Relaxed surfaces of MgTi4Co5 (P4/mmm)

Miller indices refer to the conventional cell with roughly a = 3.0 Å, c = 15.0 Å. A slab's termination, or an adsorbate's site, needn't be the most stable one. Unless it was free, the lattice is the bulk crystal's, which may come from another functional.

A (001) slab (5 Co, 1 Mg and 4 Ti atoms, net moment 3.7 μB), relaxed in r2SCAN with the first 4 atoms held:
10
Lattice="2.9847 0 0 0 2.9847 0 0 0 28.0539" pbc="T T F"
Co 1.492 1.492 11.946
Ti 0 0 13.389
Co 1.492 1.492 14.896
Ti 0 0 16.403
Mg 0 0 7.404
Co 1.492 1.492 9.063
Ti 0 0 10.378
Co 1.492 1.492 17.823
Ti 0 0 19.432
Co 1.492 1.492 20.683

A (001) slab (10 Co, 2 Mg and 8 Ti atoms, net moment 7.2 μB), relaxed in r2SCAN:
20
Lattice="4.221 0 0 0 4.221 0 0 0 29.792" pbc="T T F"
Mg 0 0 7.483
Co 2.111 0 9.126
Co 0 2.111 9.126
Ti 2.111 2.111 10.323
Ti 0 0 10.394
Co 2.111 0 11.946
Co 0 2.111 11.946
Ti 0 0 13.4
Ti 2.111 2.111 13.375
Co 2.111 0 14.896
Co 0 2.111 14.896
Ti 0 0 16.417
Ti 2.111 2.111 16.392
Co 2.111 0 17.846
Co 0 2.111 17.846
Ti 2.111 2.111 19.398
Ti 0 0 19.469
Co 2.111 0 20.666
Co 0 2.111 20.666
Mg 2.111 2.111 22.309

A (105) slab (25 Co, 5 Mg and 20 Ti atoms, net moment 11.3 μB), relaxed in r2SCAN:
50
Lattice="2.9847 0 0 0 21.2245 0 0 0 23.5111" pbc="T T F"
Co 1.492 8.276 7.424
Mg 0 10.733 7.403
Ti 0 2.191 7.521
Ti 0 6.386 7.521
Ti 0 15.141 7.456
Ti 0 19.302 7.513
Co 1.492 13.154 7.63
Co 1.492 4.172 7.725
Co 1.492 0.112 7.831
Co 1.492 17.231 7.776
Co 1.492 6.337 9.488
Ti 0 12.912 9.521
Mg 0 8.598 9.588
Co 1.492 15.071 9.602
Ti 0 17.182 9.647
Ti 0 0.154 9.72
Co 1.492 2.213 9.676
Ti 0 4.347 9.684
Co 1.492 10.911 9.692
Co 1.492 19.276 9.692
Co 1.492 4.241 11.677
Ti 0 10.779 11.658
Co 1.492 12.964 11.684
Ti 0 15.026 11.696
Co 1.492 0.104 11.827
Mg 0 6.534 11.756
Co 1.492 8.827 11.834
Co 1.492 17.146 11.756
Ti 0 19.267 11.815
Ti 0 2.289 11.853
Co 1.492 2.157 13.819
Ti 0 8.721 13.827
Co 1.492 10.855 13.835
Ti 0 12.915 13.791
Co 1.492 15.017 13.82
Mg 0 4.47 13.923
Ti 0 17.111 13.864
Co 1.492 19.222 13.91
Ti 0 0.156 13.99
Co 1.492 6.731 14.023
Co 1.492 12.956 15.68
Co 1.492 17.062 15.735
Co 1.492 8.896 15.786
Co 1.492 21.138 15.881
Ti 0 6.683 15.99
Ti 0 10.877 15.99
Ti 0 14.99 15.998
Mg 0 2.335 16.108
Co 1.492 4.793 16.087
Ti 0 19.152 16.055

A (110) slab (25 Co, 5 Mg and 20 Ti atoms, net moment 12 μB), relaxed in r2SCAN:
50
Lattice="4.221 0 0 0 15.092 0 0 0 23.142" pbc="T T F"
Mg 0 0 7.199
Ti 0 3.097 7.342
Ti 0 6.069 7.299
Ti 0 9.023 7.299
Ti 0 11.995 7.342
Co 2.111 1.746 7.515
Co 2.111 13.346 7.515
Co 2.111 4.606 7.556
Co 2.111 7.546 7.565
Co 2.111 10.486 7.556
Co 0 1.757 9.423
Co 0 4.612 9.441
Co 0 10.48 9.441
Co 0 13.335 9.423
Mg 2.111 0 9.494
Ti 2.111 3.052 9.462
Ti 2.111 6.056 9.45
Co 0 7.546 9.452
Ti 2.111 9.036 9.45
Ti 2.111 12.04 9.462
Mg 0 0 11.571
Co 2.111 1.741 11.571
Ti 0 3.018 11.571
Co 2.111 4.609 11.571
Ti 0 6.044 11.571
Co 2.111 7.546 11.571
Ti 0 9.048 11.571
Co 2.111 10.483 11.571
Ti 0 12.074 11.571
Co 2.111 13.351 11.571
Mg 2.111 0 13.648
Co 0 1.757 13.719
Ti 2.111 3.052 13.68
Co 0 4.612 13.701
Ti 2.111 6.056 13.692
Co 0 7.546 13.69
Ti 2.111 9.036 13.692
Co 0 10.48 13.701
Ti 2.111 12.04 13.68
Co 0 13.335 13.719
Co 2.111 1.746 15.627
Co 2.111 4.606 15.586
Co 2.111 7.546 15.577
Co 2.111 10.486 15.586
Co 2.111 13.346 15.627
Ti 0 3.097 15.8
Ti 0 6.069 15.843
Ti 0 9.023 15.843
Ti 0 11.995 15.8
Mg 0 0 15.943
